Relaxed structures from a DFT study of interstitial H near the interface of monoclinic HfO2(001) on amorphous SiO2

They can include metastable forms and reference structures, such as a clean host or a free molecule. Learned potentials proposed many of the starting structures, and made any amorphous part.

A periodic cell (HHf50O178Si39, charge -1), relaxed in r2SCAN:
268
Lattice="11.4649 0 0 0.1224 11.5557 0 0 0 26.6217" pbc="T T T"
O 0.579 4.092 0.026
O 10.502 1.863 0.082
O 2.901 8.654 0.067
O 7.96 8.854 0.108
O 3.458 11.319 0.08
O 1.217 6.735 0.196
O 6.134 4.162 0.284
O 2.785 2.293 0.502
O 9.669 5.284 0.53
O 0.601 9.31 0.493
O 7.462 0.272 0.6
Hf 5.692 11.408 0.647
O 5.499 7.015 0.723
Hf 3.585 6.779 0.872
Hf 10.007 9.019 0.956
Hf 0.788 2.241 1.201
Hf 7.752 4.508 1.204
Hf 9.135 0.801 1.381
Hf 4.716 3.194 1.363
Hf 2.416 10.099 1.536
Hf 0.147 5.587 1.561
O 3.606 4.917 1.726
Hf 6.839 8.005 1.665
O 1.195 0.318 1.762
O 8.309 2.706 1.783
O 5.855 9.739 1.871
O 10.646 7.362 1.989
O 5.474 1.456 2.349
O 7.76 6.173 2.443
O 10.136 10.7 2.387
O 0.917 3.777 2.525
O 3.295 8.354 2.547
O 10.818 1.756 2.724
O 8.628 8.678 2.712
O 6.3 4.037 2.804
O 1.658 6.274 2.833
O 3.854 10.971 2.774
O 3.546 2.866 3.215
O 10.342 5.127 3.226
O 8.148 0.572 3.265
O 1.252 9.742 3.26
O 5.898 7.59 3.48
Hf 0.22 0.011 3.638
Hf 7.147 2.309 3.663
Hf 2.625 4.634 3.683
Hf 9.507 6.977 3.696
Hf 4.839 9.358 3.731
Hf 3.981 1.065 4.011
Hf 10.865 3.364 4.139
Hf 1.781 7.938 4.113
Hf 8.676 10.315 4.08
Hf 6.327 5.697 4.155
O 1.942 0.801 4.393
O 6.661 10.042 4.438
O 8.859 3.049 4.49
O 4.328 5.403 4.46
O 11.233 7.569 4.555
O 5.873 1.327 5.018
O 10.555 10.56 5.033
O 1.316 3.647 5.086
O 8.229 5.936 5.102
O 3.656 8.257 5.145
O 11.155 1.478 5.327
O 4.38 10.733 5.337
O 6.605 3.792 5.373
O 2.073 6.088 5.413
O 8.955 8.396 5.363
O 3.602 2.053 5.892
O 1.37 8.978 5.911
O 8.286 11.309 5.913
O 10.504 4.386 5.953
O 5.965 6.598 6.041
Hf 1.597 1.745 6.273
Hf 8.485 4.063 6.336
Hf 10.857 8.627 6.332
Hf 6.285 10.967 6.283
Hf 3.935 6.364 6.369
Hf 9.91 0.424 6.7
Hf 5.325 2.757 6.703
Hf 3.113 9.66 6.732
Hf 0.78 5.07 6.778
Hf 7.708 7.353 6.777
O 2.14 11.453 7.025
O 8.974 2.244 7.12
O 4.371 4.539 7.127
O 6.718 9.129 7.084
O 11.321 6.863 7.225
O 6.216 1.055 7.643
O 10.887 10.284 7.633
O 1.659 3.359 7.699
O 8.582 5.659 7.759
O 4.011 7.963 7.754
O 0.104 1.299 7.942
O 4.786 10.527 7.921
O 7.022 3.634 7.986
O 2.452 5.924 8.037
O 9.356 8.201 8.024
O 8.832 0.09 8.511
O 4.285 2.439 8.529
O 2.016 9.308 8.501
O 11.162 4.715 8.618
O 6.675 7.042 8.676
Hf 7.917 1.882 8.898
Hf 5.672 8.815 8.934
Hf 1.092 11.122 8.87
Hf 3.326 4.216 8.971
Hf 10.234 6.523 9.066
Hf 4.707 0.605 9.275
Hf 0.164 2.901 9.368
Hf 7.107 5.213 9.432
Hf 9.387 9.838 9.352
Hf 2.5 7.562 9.45
O 2.708 0.266 9.652
O 7.395 9.55 9.71
O 5.099 4.897 9.85
O 9.639 2.446 9.863
O 0.535 7.107 9.912
O 6.594 0.846 10.241
O 11.267 10.138 10.194
O 2.028 3.181 10.293
O 8.973 5.381 10.394
O 4.437 7.74 10.379
O 0.463 0.999 10.542
O 7.335 3.299 10.53
O 5.137 10.238 10.503
O 2.835 5.605 10.634
O 9.696 7.926 10.716
O 4.319 1.623 11.059
O 2.116 8.841 11.105
O 8.973 10.965 11.128
O 11.256 3.868 11.26
Hf 2.317 1.217 11.526
O 6.719 6.114 11.513
Hf 9.217 3.633 11.596
Hf 4.712 5.916 11.631
Hf 7.061 10.471 11.595
Hf 0.116 8.248 11.709
Hf 6.13 2.199 11.792
Hf 10.756 11.542 11.834
Hf 3.863 9.468 11.897
Hf 1.553 4.597 12.041
O 3.026 11.144 12.332
Hf 8.407 7.033 12.393
O 7.525 8.767 12.351
O 5.007 3.855 12.484
O 1.467 6.872 12.562
O 10.999 9.833 12.697
O 9.639 1.662 12.797
O 2.541 2.894 12.842
O 7.214 0.675 12.87
O 7.607 3.079 13.042
O 4.016 7.704 12.986
O 0.702 0.66 13.144
O 9.359 4.936 13.102
O 5.46 10.514 13.077
O 10.481 7.073 13.171
O 3.289 5.39 13.268
O 4.771 1.592 13.596
Si 3.997 3.104 13.553
Si 2.722 6.884 13.586
Si 8.247 1.714 13.652
O 0.475 4.787 13.664
Si 10.587 5.591 13.963
Si 5.032 0.046 14.245
O 1.607 9.828 14.249
O 8.041 6.941 14.345
Si 0.842 11.294 14.468
O 10.793 11.029 15.041
O 3.885 3.522 15.059
O 2.301 7.409 15.053
O 3.928 11.015 15.076
O 8.195 1.694 15.272
O 6.141 0.266 15.379
Si 1.6 8.795 15.521
O 8.942 9.12 15.514
O 10.411 5.415 15.562
O 1.539 0.418 15.71
Si 8.164 7.688 15.765
O 11.507 8.625 15.886
Si 10.338 9.764 15.975
Si 6.877 1.407 16.244
Si 2.91 11.112 16.315
O 5.982 2.758 16.424
O 6.714 7.915 16.382
Si 4.584 3.606 16.511
O 2.41 9.599 16.682
O 4.702 5.169 16.812
O 8.957 6.905 16.961
Si 10.187 5.881 17.106
O 3.509 2.938 17.504
O 10.253 10.302 17.478
O 3.444 0.295 17.575
O 11.48 6.679 17.646
O 4.535 7.728 17.61
O 7.197 0.798 17.702
Si 6.046 8.33 17.802
O 6.282 9.942 17.789
O 2.496 6.076 17.914
Si 4.108 6.188 17.953
O 9.986 4.691 18.231
H 6.625 5.734 18.336
Si 3.101 1.667 18.387
O 1.525 1.648 18.704
Si 1.166 6.4 18.74
Si 7.014 11.063 18.683
Si 10.059 10.565 19.049
O 6.573 7.843 19.249
O 8.463 10.671 19.326
O 10.74 0.354 19.436
O 4.612 5.773 19.413
O 4.015 1.729 19.7
Si 10.718 4.381 19.686
O 0.673 5.168 19.668
Si 6.223 6.257 19.717
O 1.359 7.712 19.651
Si 0.385 1.45 19.84
O 11.029 2.821 19.942
O 10.754 9.368 19.9
O 5.947 11.356 19.859
O 7.454 5.342 20.358
Si 0.736 8.919 20.486
O 1.817 10.139 20.453
Si 4.853 0.772 20.693
O 9.873 4.83 20.992
O 1.171 1.004 21.213
O 5.675 6.703 21.35
O 5.902 1.65 21.536
O 3.685 0.002 21.56
Si 8.377 4.976 21.59
Si 2.205 11.248 21.583
O 5.248 4.106 21.98
O 0.544 8.494 22.046
O 7.814 3.546 22.221
Si 6.303 2.961 22.381
Si 5.124 5.679 22.418
O 8.394 6.137 22.76
O 3.622 5.815 23.007
O 1.73 10.616 23.028
Si 0.76 9.339 23.401
O 6.021 5.789 23.8
O 6.089 2.434 23.919
Si 7.403 6.557 23.98
O 10.799 9.822 23.971
O 10.129 0.717 24.322
O 1.738 4.756 24.32
O 7.143 8.13 24.267
O 11.312 2.986 24.39
Si 3.282 5.201 24.463
O 8.293 10.405 24.49
O 3.532 1.423 24.573
O 1.349 8.396 24.578
O 10.714 5.485 24.755
Si 9.816 10.778 24.796
Si 4.814 2.429 24.877
O 4.135 3.882 24.909
Si 0.382 4.377 25.033
Si 11.111 1.624 25.184
Si 7.29 9.391 25.275
O 8.125 5.998 25.354
O 3.507 6.243 25.635
O 1.132 1.053 25.668
O 5.959 10.184 25.702
Si 9.683 6.193 25.77
Si 2.768 1.088 25.962
O 10.144 7.704 26.003
Si 1.401 8.219 26.174
O 5.205 1.825 26.361
O 9.984 10.783 26.418

A periodic cell (HHf50O178Si39, charge +1), relaxed in r2SCAN:
268
Lattice="11.4649 0 0 0.1224 11.5557 0 0 0 26.6217" pbc="T T T"
O 0.535 4.082 0.044
O 10.493 1.833 0.102
O 2.874 8.643 0.082
O 7.932 8.834 0.109
O 3.45 11.322 0.089
O 1.168 6.727 0.195
O 6.155 4.176 0.302
O 2.774 2.3 0.5
O 9.643 5.295 0.527
O 0.583 9.31 0.513
O 7.444 0.25 0.624
O 5.458 7.026 0.733
Hf 5.667 11.409 0.719
Hf 3.552 6.788 0.949
Hf 9.993 9.019 0.986
Hf 0.778 2.231 1.227
Hf 7.76 4.486 1.255
Hf 9.116 0.785 1.406
Hf 4.731 3.201 1.398
Hf 0.136 5.582 1.59
Hf 2.405 10.097 1.551
O 3.615 4.906 1.748
Hf 6.821 7.982 1.687
O 1.192 0.314 1.773
O 8.307 2.681 1.812
O 5.864 9.727 1.897
O 10.628 7.351 1.999
O 5.471 1.445 2.363
O 10.129 10.686 2.397
O 0.912 3.771 2.542
O 7.746 6.162 2.467
O 3.291 8.351 2.559
O 10.812 1.744 2.741
O 8.614 8.665 2.725
O 6.293 4.015 2.826
O 1.675 6.272 2.822
O 3.866 10.967 2.768
O 3.543 2.855 3.229
O 10.325 5.113 3.231
O 8.138 0.553 3.287
O 1.25 9.736 3.272
O 5.878 7.572 3.493
Hf 0.211 0.002 3.659
Hf 7.144 2.289 3.698
Hf 2.617 4.619 3.705
Hf 9.494 6.967 3.718
Hf 4.835 9.348 3.753
Hf 3.97 1.054 4.033
Hf 1.771 7.932 4.133
Hf 8.665 10.297 4.105
Hf 10.858 3.351 4.16
Hf 6.316 5.684 4.183
O 1.936 0.784 4.409
O 8.854 3.035 4.509
O 4.32 5.384 4.481
O 6.653 10.021 4.463
O 11.227 7.555 4.565
O 5.863 1.311 5.037
O 10.547 10.55 5.047
O 1.309 3.635 5.102
O 8.221 5.926 5.122
O 3.647 8.246 5.159
O 11.149 1.467 5.341
O 4.37 10.724 5.349
O 6.599 3.778 5.392
O 2.062 6.076 5.42
O 8.949 8.384 5.379
O 3.593 2.044 5.907
O 1.361 8.971 5.922
O 8.277 11.297 5.931
O 10.496 4.379 5.965
O 5.955 6.589 6.058
Hf 1.59 1.733 6.292
Hf 10.85 8.615 6.348
Hf 6.277 10.956 6.303
Hf 8.478 4.052 6.356
Hf 3.925 6.352 6.385
Hf 9.903 0.414 6.714
Hf 5.315 2.745 6.723
Hf 3.105 9.649 6.748
Hf 0.772 5.059 6.792
Hf 7.7 7.342 6.797
O 2.137 11.443 7.046
O 8.968 2.233 7.137
O 4.363 4.528 7.146
O 6.714 9.119 7.108
O 11.315 6.852 7.24
O 10.878 10.272 7.647
O 6.208 1.043 7.663
O 1.65 3.348 7.717
O 8.574 5.646 7.78
O 4.001 7.951 7.771
O 4.778 10.514 7.938
O 0.097 1.286 7.956
O 7.012 3.621 8.002
O 2.442 5.913 8.05
O 9.349 8.187 8.041
O 8.822 0.076 8.525
O 4.273 2.423 8.549
O 2.001 9.292 8.511
O 11.15 4.702 8.632
O 6.661 7.027 8.69
Hf 7.908 1.867 8.909
Hf 5.662 8.801 8.949
Hf 1.085 11.107 8.882
Hf 3.316 4.202 8.984
Hf 10.229 6.508 9.076
Hf 4.701 0.59 9.292
Hf 0.158 2.887 9.379
Hf 7.095 5.2 9.442
Hf 9.375 9.828 9.359
Hf 2.488 7.55 9.458
O 2.705 0.237 9.681
O 7.389 9.523 9.736
O 9.634 2.433 9.878
O 5.088 4.885 9.867
O 0.524 7.099 9.929
O 11.254 10.117 10.21
O 6.588 0.83 10.259
O 2.019 3.166 10.314
O 8.958 5.383 10.422
O 4.422 7.725 10.4
O 7.329 3.286 10.544
O 5.133 10.223 10.522
O 0.457 0.983 10.55
O 2.82 5.592 10.65
O 9.684 7.91 10.741
O 4.314 1.607 11.085
O 2.103 8.841 11.116
O 8.963 10.948 11.144
O 11.249 3.865 11.274
Hf 2.31 1.199 11.536
O 6.706 6.11 11.525
Hf 9.211 3.617 11.598
Hf 4.701 5.915 11.634
Hf 7.057 10.444 11.611
Hf 0.112 8.25 11.717
Hf 6.128 2.186 11.799
Hf 10.746 11.528 11.832
Hf 3.846 9.463 11.907
Hf 1.548 4.583 12.045
Hf 8.415 7.013 12.355
O 7.53 8.744 12.385
O 3.027 11.141 12.379
O 5.002 3.842 12.496
O 1.455 6.877 12.584
O 11.003 9.833 12.724
O 9.636 1.647 12.803
O 7.203 0.656 12.892
O 2.53 2.88 12.86
O 4 7.718 13.022
O 7.601 3.064 13.06
O 9.353 4.921 13.108
O 5.458 10.488 13.101
O 0.69 0.658 13.15
O 10.478 7.066 13.19
O 3.284 5.391 13.286
Si 3.991 3.087 13.546
O 4.767 1.581 13.631
Si 8.246 1.695 13.65
Si 2.71 6.882 13.6
O 0.48 4.78 13.688
Si 10.584 5.577 13.947
Si 5.024 0.029 14.249
O 1.592 9.818 14.276
O 8.068 6.901 14.356
Si 0.828 11.289 14.464
O 3.883 3.522 15.059
O 2.288 7.394 15.088
O 3.931 10.999 15.106
O 10.784 11.034 15.064
O 8.201 1.667 15.279
O 6.129 0.231 15.406
Si 1.587 8.789 15.539
O 8.935 9.124 15.529
O 10.382 5.383 15.562
O 1.522 0.412 15.715
Si 8.207 7.675 15.732
O 11.496 8.63 15.945
Si 10.332 9.777 15.987
Si 6.889 1.375 16.232
Si 2.888 11.108 16.315
O 6.001 2.735 16.444
O 6.738 7.859 16.375
Si 4.604 3.569 16.482
O 2.409 9.589 16.704
O 4.802 5.148 16.796
O 8.99 6.926 16.994
Si 10.225 5.892 17.075
O 3.527 2.975 17.521
O 10.197 10.312 17.493
O 3.4 0.312 17.585
O 0.136 6.566 17.586
O 7.208 0.789 17.711
O 4.566 7.712 17.673
Si 6.07 8.34 17.736
Si 4.19 6.147 17.906
O 6.31 9.913 17.861
O 2.617 5.985 18.111
O 9.906 4.784 18.305
Si 3.066 1.692 18.372
O 1.487 1.728 18.694
Si 7.027 11.091 18.716
Si 1.206 6.378 18.77
O 6.682 7.693 19.142
Si 10.05 10.573 19.061
O 4.963 5.677 19.274
O 10.729 0.366 19.439
H 8.029 5.41 19.42
O 8.453 10.677 19.383
O 1.349 7.716 19.638
O 3.964 1.741 19.701
Si 10.73 4.383 19.692
O 0.67 5.168 19.709
Si 0.372 1.461 19.84
O 10.744 9.366 19.901
O 5.929 11.376 19.867
O 10.981 2.831 19.969
Si 6.086 6.51 20.032
O 7.478 5.491 20.227
O 1.806 10.143 20.448
Si 0.726 8.925 20.495
Si 4.801 0.78 20.683
O 9.813 4.883 20.956
O 1.167 1.017 21.2
O 5.838 1.709 21.502
O 5.585 6.8 21.52
Si 2.178 11.249 21.592
O 3.787 11.551 21.561
Si 8.399 4.987 21.663
O 5.27 4.213 21.941
O 0.547 8.479 22.044
O 7.748 3.585 22.116
Si 6.233 2.98 22.377
Si 5.049 5.681 22.595
O 8.24 6.212 22.681
O 1.694 10.615 23.022
O 3.549 5.832 23.08
Si 0.73 9.331 23.413
O 6.061 2.488 23.904
O 6.002 5.802 23.886
O 10.751 9.802 23.937
Si 7.364 6.625 24.04
O 10.119 0.694 24.326
O 1.691 4.694 24.332
O 7.072 8.179 24.264
O 11.238 2.974 24.409
O 8.262 10.408 24.496
O 3.535 1.427 24.586
Si 3.199 5.182 24.551
O 1.325 8.402 24.59
O 10.692 5.486 24.742
Si 9.793 10.759 24.802
Si 4.801 2.433 24.911
O 4.134 3.894 24.881
Si 0.326 4.351 25.061
Si 11.089 1.599 25.205
O 8.154 6.025 25.306
Si 7.253 9.43 25.318
O 1.125 1.049 25.652
O 3.447 6.229 25.692
O 5.921 10.21 25.73
Si 9.697 6.215 25.786
Si 2.755 1.086 25.975
O 10.142 7.727 25.995
Si 1.372 8.214 26.194
O 5.219 1.847 26.375
O 9.967 10.758 26.417

A periodic cell (HHf50O178Si39, charge +1), relaxed in r2SCAN:
268
Lattice="11.4649 0 0 0.1224 11.5557 0 0 0 26.6217" pbc="T T T"
O 0.519 4.09 0.05
O 10.492 1.842 0.107
O 2.883 8.656 0.088
O 7.923 8.829 0.092
O 3.446 11.337 0.079
O 1.186 6.737 0.202
O 6.158 4.176 0.304
O 2.781 2.311 0.499
O 9.599 5.311 0.484
O 0.58 9.309 0.51
O 7.446 0.25 0.622
O 5.464 7.011 0.732
Hf 5.673 11.404 0.67
Hf 3.554 6.783 0.919
Hf 9.986 9.011 0.964
Hf 0.78 2.233 1.218
Hf 7.762 4.487 1.252
Hf 9.121 0.781 1.401
Hf 4.723 3.199 1.376
Hf 2.4 10.102 1.546
Hf 0.118 5.586 1.569
O 3.602 4.909 1.741
Hf 6.815 7.992 1.67
O 1.184 0.313 1.773
O 8.3 2.678 1.816
O 5.839 9.727 1.88
O 10.619 7.351 1.999
O 5.459 1.446 2.353
O 10.124 10.683 2.404
O 0.897 3.773 2.537
O 7.736 6.163 2.47
O 3.276 8.341 2.562
O 10.808 1.743 2.74
O 8.604 8.665 2.717
O 6.282 4.015 2.826
O 1.642 6.261 2.832
O 3.845 10.96 2.777
O 3.526 2.85 3.217
O 10.295 5.101 3.207
O 8.133 0.548 3.287
O 1.236 9.728 3.268
O 5.872 7.572 3.489
Hf 7.134 2.285 3.681
Hf 2.603 4.614 3.69
Hf 9.478 6.96 3.704
Hf 4.82 9.339 3.741
Hf 0.32 11.549 3.65
Hf 3.961 1.052 4.015
Hf 10.846 3.349 4.146
Hf 1.758 7.924 4.122
Hf 8.657 10.293 4.094
Hf 6.302 5.683 4.169
O 1.925 0.778 4.404
O 8.843 3.03 4.511
O 4.306 5.385 4.476
O 6.642 10.019 4.452
O 11.213 7.529 4.578
O 5.852 1.301 5.03
O 1.292 3.628 5.094
O 8.209 5.917 5.124
O 10.537 10.536 5.055
O 3.633 8.233 5.159
O 11.134 1.457 5.339
O 4.357 10.708 5.35
O 6.587 3.769 5.385
O 2.049 6.068 5.43
O 8.935 8.373 5.375
O 3.58 2.038 5.894
O 1.347 8.966 5.917
O 8.265 11.284 5.933
O 10.483 4.39 5.961
O 5.945 6.574 6.06
Hf 1.58 1.719 6.272
Hf 8.464 4.048 6.346
Hf 10.838 8.606 6.342
Hf 6.266 10.939 6.289
Hf 3.916 6.344 6.377
Hf 9.888 0.4 6.71
Hf 5.309 2.728 6.7
Hf 3.092 9.634 6.74
Hf 0.757 5.055 6.787
Hf 7.694 7.329 6.789
O 2.124 11.429 7.046
O 8.96 2.227 7.133
O 4.347 4.51 7.136
O 6.692 9.099 7.098
O 11.337 6.865 7.286
O 6.198 1.028 7.657
O 1.626 3.339 7.7
O 10.867 10.257 7.663
O 8.564 5.635 7.794
O 3.987 7.941 7.775
O 4.766 10.501 7.937
O 0.084 1.268 7.95
O 6.991 3.612 7.99
O 9.337 8.179 8.03
O 2.435 5.892 8.063
O 8.824 0.073 8.533
O 4.252 2.398 8.526
O 1.97 9.264 8.512
O 11.139 4.695 8.648
O 6.648 7.019 8.696
Hf 7.896 1.853 8.893
Hf 5.655 8.79 8.939
Hf 1.062 11.085 8.872
Hf 3.306 4.174 8.951
Hf 10.236 6.521 9.095
Hf 4.693 0.574 9.273
Hf 0.132 2.862 9.35
Hf 7.077 5.187 9.43
Hf 9.378 9.803 9.371
Hf 2.461 7.533 9.456
O 2.697 0.194 9.669
O 7.375 9.557 9.707
O 9.614 2.424 9.874
O 5.047 4.869 9.869
O 0.521 7.045 10.041
O 11.266 10.102 10.248
O 6.568 0.827 10.26
O 2.021 3.105 10.272
O 8.945 5.404 10.449
O 4.407 7.691 10.411
O 0.443 0.963 10.546
O 7.311 3.285 10.521
O 5.121 10.204 10.527
O 2.759 5.575 10.695
O 9.666 7.961 10.697
O 4.291 1.601 11.066
O 2.134 8.763 11.126
O 8.957 10.949 11.155
O 11.254 3.776 11.275
Hf 2.306 1.13 11.505
O 6.673 6.072 11.491
Hf 9.202 3.616 11.593
Hf 4.68 5.91 11.631
Hf 7.047 10.464 11.596
Hf 6.103 2.204 11.776
Hf 0.138 8.313 11.785
Hf 10.603 -0.001 11.85
Hf 3.873 9.422 11.919
Hf 1.581 4.429 11.973
Hf 8.384 7.014 12.271
O 7.48 8.733 12.317
O 3.013 11.083 12.365
O 4.921 3.843 12.537
O 9.605 1.661 12.835
O 2.493 2.801 12.849
O 10.997 9.879 12.779
O 7.177 0.695 12.894
O 7.562 3.105 13.02
O 9.416 4.848 13.131
O 10.412 7.067 13.068
O 4.136 7.715 13.096
O 5.473 10.487 13.12
O 0.675 0.645 13.17
O 1.427 7.522 13.24
O 3.166 5.479 13.258
O 0.565 4.991 13.53
O 4.744 1.551 13.589
Si 3.945 3.006 13.555
Si 8.202 1.754 13.661
Si 2.814 6.982 13.721
Si 10.614 5.633 13.888
O 7.983 6.838 14.235
Si 5.045 0.036 14.26
O 1.715 9.884 14.364
Si 0.856 11.309 14.507
O 3.708 3.398 15.064
O 3.962 11.007 15.13
O 10.867 10.94 15.174
O 8.134 1.819 15.287
O 6.104 0.377 15.417
O 2.74 7.449 15.436
O 10.531 5.497 15.507
O 9.098 8.884 15.471
Si 8.14 7.562 15.642
Si 1.733 8.896 15.637
O 1.562 0.54 15.689
O 0.212 8.537 15.953
Si 10.423 9.611 16.01
Si 6.804 1.569 16.24
O 6.685 7.975 16.205
O 4.433 5.434 16.331
Si 2.933 11.28 16.329
O 5.917 2.965 16.389
Si 4.488 3.781 16.417
O 2.427 9.782 16.815
O 8.72 6.635 16.868
Si 3.596 6.703 16.871
Si 10.095 5.812 17.037
O 4.446 7.95 17.385
O 3.508 0.585 17.493
O 10.193 10.06 17.525
O 3.543 3.269 17.619
Si 6.017 8.382 17.604
O 7.087 0.944 17.707
O 11.216 6.754 17.732
O 2.354 6.314 17.787
O 6.368 9.939 17.808
O 9.984 4.56 18.101
Si 3.126 1.898 18.379
O 1.552 1.832 18.681
Si 1.008 6.481 18.694
Si 7.002 11.171 18.657
O 5.077 5.352 18.929
O 6.463 7.577 18.934
Si 10.055 10.593 19.03
O 10.82 0.375 19.208
O 8.463 10.831 19.296
H 4.655 4.621 19.394
O 0.672 5.13 19.52
Si 10.7 4.348 19.578
O 4.035 1.885 19.701
O 1.23 7.733 19.656
Si 0.391 1.479 19.766
Si 6.058 6.298 19.825
O 5.881 11.404 19.797
O 10.98 2.813 19.95
O 10.694 9.48 20.025
O 7.392 5.5 20.219
O 1.818 10.122 20.447
Si 0.682 8.957 20.534
Si 4.825 0.841 20.658
O 9.804 4.908 20.808
O 1.136 0.995 21.137
O 5.263 6.699 21.195
O 3.652 0.065 21.498
O 5.905 1.692 21.494
Si 8.34 5.074 21.457
Si 2.18 11.262 21.558
O 5.188 4.149 21.884
O 7.745 3.668 22.083
O 0.547 8.497 22.079
Si 6.27 3.014 22.334
Si 4.984 5.677 22.421
O 8.332 6.272 22.571
O 1.713 10.647 23.008
O 3.527 5.798 23.051
Si 0.755 9.365 23.426
O 6.021 5.888 23.64
O 6.077 2.514 23.87
Si 7.412 6.646 23.875
O 10.786 9.834 23.976
O 7.105 8.193 24.204
O 10.111 0.716 24.335
O 11.227 2.996 24.41
O 1.729 4.656 24.369
Si 3.234 5.183 24.533
O 8.275 10.421 24.499
O 3.542 1.458 24.573
O 1.356 8.428 24.595
O 10.736 5.522 24.74
Si 9.799 10.781 24.812
Si 4.83 2.45 24.885
O 4.182 3.919 24.918
Si 0.338 4.365 25.059
Si 11.086 1.624 25.203
O 8.152 6.031 25.181
Si 7.263 9.414 25.278
O 1.127 1.081 25.656
Si 9.668 6.22 25.728
O 3.463 6.256 25.661
O 5.931 10.199 25.703
Si 2.764 1.109 25.96
O 10.128 7.726 25.991
Si 1.385 8.223 26.192
O 5.233 1.843 26.354
O 9.963 10.774 26.432
